Relaxed structures: I41/amd Sn(110) on Fm-3m ZrO2(111)

5 cells of Sn(110) on 6 of ZrO2(111), with [1-13] along [1-21]; the film is strained by +4.8% and −2.6% in the plane and −0.4% along its normal. The learned potential PET-MAD placed the film on the substrate, for up to three pairs of terminations. DFT then relaxed up to 6 Å on each side of the interface, with the rest of the substrate held and the rest of the film rigid, and the same atoms of each slab alone.

The interface (O84Sn30Zr42), relaxed in r2SCAN+rVV10:
156
Lattice="0 6.2226 0 -10.7778 0 0 0 0 44.8" pbc="T T F"
O -10.775 2.074 6.513
O -7.182 2.074 6.513
O -3.59 2.074 6.513
O -8.979 5.186 6.513
O -5.386 5.186 6.513
O -1.793 5.186 6.513
Zr -8.983 3.103 7.307
Zr -5.391 3.103 7.307
Zr -1.798 3.103 7.307
Zr -7.187 6.214 7.307
Zr -3.594 6.214 7.307
Zr -0.002 6.214 7.307
O -8.979 1.035 8.047
O -5.387 1.035 8.047
O -1.794 1.035 8.047
O -10.776 4.146 8.047
O -7.183 4.146 8.047
O -3.591 4.146 8.047
O -8.981 3.109 9.455
O -5.388 3.109 9.455
O -1.796 3.109 9.455
O -7.184 6.221 9.455
O -3.592 6.221 9.455
O 0.001 6.221 9.455
Zr -8.986 1.035 10.2
Zr -5.393 1.035 10.2
Zr -1.801 1.035 10.2
Zr -7.19 4.146 10.2
Zr -3.597 4.146 10.2
Zr -0.004 4.146 10.2
O -7.184 2.072 10.929
O -3.592 2.072 10.929
O 0.001 2.072 10.929
O -8.981 5.184 10.929
O -5.388 5.184 10.929
O -1.796 5.184 10.929
O -8.982 1.037 12.399
O -5.389 1.037 12.399
O -1.796 1.037 12.399
O -7.185 4.148 12.399
O -3.593 4.148 12.399
O 0 4.148 12.399
Zr -7.185 2.074 13.133
Zr -3.593 2.074 13.133
Zr 0 2.074 13.133
Zr -8.982 5.186 13.133
Zr -5.389 5.186 13.133
Zr -1.796 5.186 13.133
O -7.185 0 13.866
O -3.593 0 13.866
O 0 0 13.866
O -8.982 3.111 13.866
O -5.389 3.111 13.866
O -1.796 3.111 13.866
O -7.185 2.074 15.332
O -3.593 2.074 15.332
O 0 2.074 15.332
O -8.982 5.186 15.332
O -5.389 5.186 15.332
O -1.796 5.186 15.332
Zr -7.185 0 16.066
Zr -3.593 0 16.066
Zr 0 0 16.066
Zr -8.982 3.111 16.066
Zr -5.389 3.111 16.066
Zr -1.796 3.111 16.066
O -8.982 1.037 16.799
O -5.389 1.037 16.799
O -1.796 1.037 16.799
O -7.185 4.148 16.799
O -3.593 4.148 16.799
O 0 4.148 16.799
O -7.185 0 18.266
O -3.593 0 18.266
O 0 0 18.266
O -8.982 3.111 18.266
O -5.389 3.111 18.266
O -1.796 3.111 18.266
Zr -8.982 1.037 18.999
Zr -5.389 1.037 18.999
Zr -1.796 1.037 18.999
Zr -7.185 4.148 18.999
Zr -3.593 4.148 18.999
Zr 0 4.148 18.999
O -7.185 2.074 19.733
O -3.593 2.074 19.733
O 0 2.074 19.733
O -8.982 5.186 19.733
O -5.389 5.186 19.733
O -1.796 5.186 19.733
O -5.412 0.932 21.176
O -8.969 0.967 21.153
O -1.791 0.994 21.155
O -7.233 4.232 21.242
O -3.544 4.247 21.249
O 0.001 4.245 21.29
Zr -10.762 2.129 21.938
Zr -7.143 2.056 21.923
Zr -3.616 2.1 21.95
Zr -5.405 5.155 21.938
Zr -1.808 5.257 21.909
Zr -8.981 5.224 21.972
O -5.387 3.057 22.395
O -8.936 2.965 22.638
O -1.792 2.995 22.66
O -7.231 0.047 22.819
O -3.601 0.124 22.767
O -10.76 0.235 22.781
O -1.733 5.136 23.986
O -9.207 4.978 24.106
O -5.361 5.004 24.06
O -7.034 2.22 24.163
O -3.67 2.317 24.168
O -10.753 2.388 24.371
Zr -8.79 3.057 24.807
Zr -1.857 3.218 24.817
Zr -3.579 0.009 24.853
Zr -0.034 0.123 24.855
Zr -7.122 6.178 24.924
Zr -5.344 3.164 25.08
O -8.92 0.931 25.416
O -1.849 1.058 25.49
O -5.347 0.899 25.553
O -7.212 4.256 25.689
O -3.504 4.361 25.739
O -0.454 4.641 26.1
Sn -9.072 2.527 28.186
Sn -4.945 3.273 28.181
Sn -0.442 4.819 28.199
Sn -7.085 0.173 28.297
Sn -2.742 1.185 28.371
Sn -3.076 4.803 29.933
Sn -7.236 3.711 30.116
Sn -9.359 0.093 30.195
Sn -0.704 2.325 30.158
Sn -5.115 1.083 30.302
Sn -1.561 0.164 32.281
Sn -3.739 2.795 32.339
Sn -10.205 4.025 32.286
Sn -8.045 1.638 32.372
Sn -5.843 5.164 32.357
Sn -3.891 0.184 34.331
Sn -10.358 1.428 34.331
Sn -6.046 2.673 34.331
Sn -1.735 3.917 34.331
Sn -8.202 5.162 34.331
Sn -7.127 0.813 36.486
Sn -2.816 2.058 36.486
Sn -9.283 3.302 36.486
Sn -4.971 4.547 36.486
Sn -0.66 5.791 36.486
Sn -9.277 0.167 38.452
Sn -4.966 1.412 38.452
Sn -0.655 2.656 38.452
Sn -7.121 3.901 38.452
Sn -2.81 5.145 38.452

The strained slab of I41/amd Sn(110) alone (Sn30), relaxed in r2SCAN+rVV10:
30
Lattice="0 6.2226 0 -10.7778 0 0 0 0 24" pbc="T T F"
Sn -2.391 1.027 6.834
Sn -8.855 2.258 6.834
Sn -4.548 3.502 6.838
Sn -0.244 4.754 6.841
Sn -6.709 6.009 6.838
Sn -6.934 3.521 8.748
Sn -4.774 1.025 8.755
Sn -0.461 2.269 8.752
Sn -2.63 4.771 8.751
Sn -9.093 6.009 8.755
Sn -1.302 0.134 10.96
Sn -7.771 1.381 10.959
Sn -3.459 2.624 10.959
Sn -9.924 3.864 10.96
Sn -5.612 5.107 10.961
Sn -10.081 1.228 12.975
Sn -5.77 2.472 12.975
Sn -1.459 3.717 12.975
Sn -7.925 4.961 12.975
Sn -3.614 6.206 12.975
Sn -6.85 0.613 15.13
Sn -2.539 1.857 15.13
Sn -9.006 3.102 15.13
Sn -4.695 4.346 15.13
Sn -0.383 5.591 15.13
Sn -4.689 1.211 17.096
Sn -0.378 2.456 17.096
Sn -6.844 3.7 17.096
Sn -2.533 4.945 17.096
Sn -9 6.189 17.096
